Relaxed structures from a DFT study of ZnEt2 adsorbed on Ge(100)-(2×1), with one H on each dimer atom

They can include metastable forms and reference structures, such as a clean host or a free molecule. Learned potentials proposed many of the starting structures, and made any amorphous part.

A slab (C4Ge56H34Zn), relaxed in r2SCAN+rVV10 with the first 32 atoms held:
95
Lattice="11.3135 0 0 0 11.3135 0 0 0 35" pbc="T T F"
H 3.677 0.849 5.007
H 9.331 0.846 5
H 4.808 1.98 5.007
H 10.467 1.982 5
H 0.846 3.674 5
H 6.505 3.677 5.007
H 1.982 4.811 5
H 7.637 4.808 5.007
H 3.674 6.503 5
H 9.334 6.505 5.007
H 4.811 7.639 5
H 10.465 7.637 5.007
H 0.849 9.334 5.007
H 6.503 9.331 5
H 1.98 10.465 5.007
H 7.639 10.467 5
Ge 2.828 0 5.937
Ge 8.485 0 5.937
Ge 0 2.828 5.937
Ge 5.657 2.828 5.937
Ge 2.828 5.657 5.937
Ge 8.485 5.657 5.937
Ge 0 8.485 5.937
Ge 5.657 8.485 5.937
Ge 1.414 1.414 7.352
Ge 7.071 1.414 7.352
Ge 4.243 4.243 7.352
Ge 9.899 4.243 7.352
Ge 1.414 7.071 7.352
Ge 7.071 7.071 7.352
Ge 4.243 9.899 7.352
Ge 9.899 9.899 7.352
Ge 11.291 0.023 8.758
Ge 8.507 2.808 8.758
Ge 2.805 2.853 8.757
Ge 0.024 5.633 8.758
Ge 5.635 5.678 8.759
Ge 2.85 8.462 8.758
Ge 8.464 8.505 8.758
Ge 5.678 11.293 8.758
Ge 4.242 1.419 10.082
Ge 7.071 4.243 10.087
Ge 9.9 7.066 10.082
Ge 1.414 9.899 10.082
Ge 7.071 9.899 10.249
Ge 9.902 1.419 10.254
Ge 1.415 4.243 10.258
Ge 4.24 7.067 10.254
Ge 2.826 0.006 11.441
Ge 5.652 2.833 11.449
Ge 8.491 5.653 11.449
Ge 0.003 8.48 11.441
Ge 8.486 0.003 11.704
Ge 0.002 2.831 11.721
Ge 2.827 5.654 11.722
Ge 5.656 8.482 11.704
Ge 1.494 1.329 13.009
Ge 6.993 1.499 12.995
Ge 4.326 4.164 13.019
Ge 9.817 4.322 13.019
Ge 7.149 6.987 12.995
Ge 1.335 7.157 13.009
Ge 9.982 9.82 12.985
Ge 4.16 9.979 12.985
Ge 5.142 0.513 14.25
Ge 9.001 7.973 14.25
Ge 3.376 2.275 14.254
Ge 7.949 3.356 14.267
Ge 6.195 5.129 14.267
Ge 10.766 6.211 14.255
Ge 2.301 9.027 14.253
Ge 0.527 10.773 14.252
H 11.198 2.43 15.646
H 2.951 6.068 15.644
H 5.51 0.139 15.696
H 3.006 2.636 15.712
H 8.304 2.966 15.709
H 5.84 5.519 15.71
H 11.138 5.851 15.712
H 8.633 8.347 15.696
H 2.694 8.681 15.694
H 0.133 11.119 15.694
Zn 1.419 4.249 16.5
C 0.054 2.881 16.633
C 2.787 5.614 16.631
H 10.421 3.364 16.899
H 3.733 5.128 16.89
H 1.327 1.278 17.407
H 1.522 7.217 17.418
H 10.931 1.035 17.74
C 0.399 1.798 17.661
C 2.45 6.694 17.664
H 3.234 7.456 17.739
H 0.535 2.221 18.66
H 2.321 6.269 18.663

A slab (C4Ge56H34Zn), relaxed in r2SCAN+rVV10 with the first 32 atoms held:
95
Lattice="11.3135 0 0 0 11.3135 0 0 0 35" pbc="T T F"
H 3.677 0.849 5.007
H 9.331 0.846 5
H 4.808 1.98 5.007
H 10.467 1.982 5
H 0.846 3.674 5
H 6.505 3.677 5.007
H 1.982 4.811 5
H 7.637 4.808 5.007
H 3.674 6.503 5
H 9.334 6.505 5.007
H 4.811 7.639 5
H 10.465 7.637 5.007
H 0.849 9.334 5.007
H 6.503 9.331 5
H 1.98 10.465 5.007
H 7.639 10.467 5
Ge 2.828 0 5.937
Ge 8.485 0 5.937
Ge 0 2.828 5.937
Ge 5.657 2.828 5.937
Ge 2.828 5.657 5.937
Ge 8.485 5.657 5.937
Ge 0 8.485 5.937
Ge 5.657 8.485 5.937
Ge 1.414 1.414 7.352
Ge 7.071 1.414 7.352
Ge 4.243 4.243 7.352
Ge 9.899 4.243 7.352
Ge 1.414 7.071 7.352
Ge 7.071 7.071 7.352
Ge 4.243 9.899 7.352
Ge 9.899 9.899 7.352
Ge 11.293 0.022 8.758
Ge 2.806 2.849 8.757
Ge 8.507 2.809 8.758
Ge 0.019 5.635 8.758
Ge 5.636 5.682 8.758
Ge 2.854 8.464 8.758
Ge 8.46 8.506 8.759
Ge 5.678 11.287 8.757
Ge 4.239 1.406 10.08
Ge 7.074 4.249 10.085
Ge 9.893 7.069 10.085
Ge 1.421 9.903 10.082
Ge 9.898 1.415 10.25
Ge 1.413 4.244 10.249
Ge 4.251 7.079 10.257
Ge 7.064 9.892 10.258
Ge 5.657 2.824 11.428
Ge 0.003 8.486 11.43
Ge 8.481 5.661 11.463
Ge 2.836 11.307 11.457
Ge -0.001 2.829 11.709
Ge 2.83 5.664 11.699
Ge 5.655 8.488 11.742
Ge 8.478 11.312 11.701
Ge 1.494 1.335 12.997
Ge 6.983 1.493 12.987
Ge 4.317 4.155 12.974
Ge 9.821 4.321 13.007
Ge 7.154 6.988 13.041
Ge 1.337 7.16 12.985
Ge 9.985 9.824 12.98
Ge 4.158 9.985 13.041
Ge 6.185 5.082 14.247
Ge 5.124 0.557 14.268
Ge 3.353 2.31 14.252
Ge 7.963 3.335 14.258
Ge 10.81 6.178 14.255
Ge 9.06 7.952 14.252
Ge 2.273 9.02 14.268
Ge 0.519 10.79 14.252
H 5.521 0.243 15.717
H 2.979 2.705 15.691
H 8.327 2.945 15.699
H 5.766 5.409 15.697
H 11.2 5.818 15.697
H 4.907 7.984 15.667
H 8.735 8.353 15.708
H 2.586 8.625 15.718
H 6.16 9.205 15.65
H 0.127 11.165 15.692
C 5.643 8.491 16.304
H 8.747 5.442 16.624
Zn 6.941 7.157 16.855
H 4.204 9.966 17.06
C 4.932 9.236 17.435
C 8.198 5.826 17.493
H 6.816 4.139 17.654
H 8.954 6.321 18.114
H 4.385 8.552 18.088
H 5.637 9.786 18.062
C 7.564 4.661 18.258
H 8.305 3.915 18.562
H 7.058 5 19.165

A slab (C4Ge56H34Zn), relaxed in r2SCAN+rVV10 with the first 32 atoms held:
95
Lattice="11.3135 0 0 0 11.3135 0 0 0 35" pbc="T T F"
H 3.677 0.849 5.007
H 9.331 0.846 5
H 4.808 1.98 5.007
H 10.467 1.982 5
H 0.846 3.674 5
H 6.505 3.677 5.007
H 1.982 4.811 5
H 7.637 4.808 5.007
H 3.674 6.503 5
H 9.334 6.505 5.007
H 4.811 7.639 5
H 10.465 7.637 5.007
H 0.849 9.334 5.007
H 6.503 9.331 5
H 1.98 10.465 5.007
H 7.639 10.467 5
Ge 2.828 0 5.937
Ge 8.485 0 5.937
Ge 0 2.828 5.937
Ge 5.657 2.828 5.937
Ge 2.828 5.657 5.937
Ge 8.485 5.657 5.937
Ge 0 8.485 5.937
Ge 5.657 8.485 5.937
Ge 1.414 1.414 7.352
Ge 7.071 1.414 7.352
Ge 4.243 4.243 7.352
Ge 9.899 4.243 7.352
Ge 1.414 7.071 7.352
Ge 7.071 7.071 7.352
Ge 4.243 9.899 7.352
Ge 9.899 9.899 7.352
Ge 11.285 0.029 8.761
Ge 2.813 2.831 8.758
Ge 8.51 2.805 8.759
Ge 0.013 5.656 8.759
Ge 5.636 5.678 8.757
Ge 2.857 8.457 8.758
Ge 8.485 8.499 8.755
Ge 5.652 11.302 8.757
Ge 4.207 1.385 10.138
Ge 7.073 4.242 10.082
Ge 9.929 7.103 10.134
Ge 1.416 9.9 10.073
Ge 1.412 4.24 10.203
Ge 7.07 9.901 10.19
Ge 9.897 1.42 10.264
Ge 4.247 7.065 10.258
Ge 5.652 2.825 11.445
Ge 8.493 5.661 11.447
Ge 0.049 8.539 11.515
Ge 2.775 11.262 11.524
Ge 0.025 2.856 11.687
Ge 2.811 5.623 11.675
Ge 5.699 8.499 11.665
Ge 8.449 11.292 11.668
Ge 1.451 1.353 13.033
Ge 6.992 1.491 12.988
Ge 4.318 4.159 12.995
Ge 9.828 4.328 12.996
Ge 7.155 6.995 12.993
Ge 1.368 7.118 13.004
Ge 4.216 9.943 12.996
Ge 9.951 9.871 13.003
Ge 7.956 3.36 14.245
Ge 6.188 5.126 14.246
Ge 9.02 7.973 14.247
Ge 5.131 0.527 14.256
Ge 3.357 2.292 14.26
Ge 10.785 6.198 14.262
Ge 11.108 0.189 14.418
H 10.01 1.288 14.44
Ge 2.996 8.332 14.353
H 4.042 7.26 14.734
H 5.508 0.158 15.705
H 3.004 2.663 15.714
H 8.32 2.989 15.694
H 5.818 5.498 15.694
H 11.149 5.83 15.714
H 8.653 8.344 15.701
H 2.337 10.152 15.966
C 2.349 9.061 16.076
H 1.317 8.713 16.202
Zn 0.048 10.799 16.66
H 4.25 8.968 17.115
C 3.218 8.64 17.253
H 3.231 7.554 17.362
H 2.852 9.068 18.19
H 0.414 8.129 18.285
H 10.011 8.502 18.276
C 11.288 10.261 18.524
C 10.967 8.777 18.727
H 0.931 10.517 18.992
H 10.534 10.884 19.016
H 10.909 8.52 19.789

The free adsorbate (C4H10Zn), relaxed in r2SCAN+rVV10:
15
C4H10Zn
Zn -0.002 0.001 -0.53
C 1.074 2.531 0.462
C 1.342 1.387 -0.523
H 1.016 2.175 1.493
H 1.861 3.291 0.43
H 0.131 3.039 0.248
H 2.311 0.925 -0.304
H 1.431 1.784 -1.541
C -1.071 -2.533 0.459
C -1.345 -1.385 -0.52
H -1.007 -2.18 1.491
H -1.858 -3.292 0.429
H -0.13 -3.04 0.238
H -1.44 -1.778 -1.538
H -2.313 -0.924 -0.293
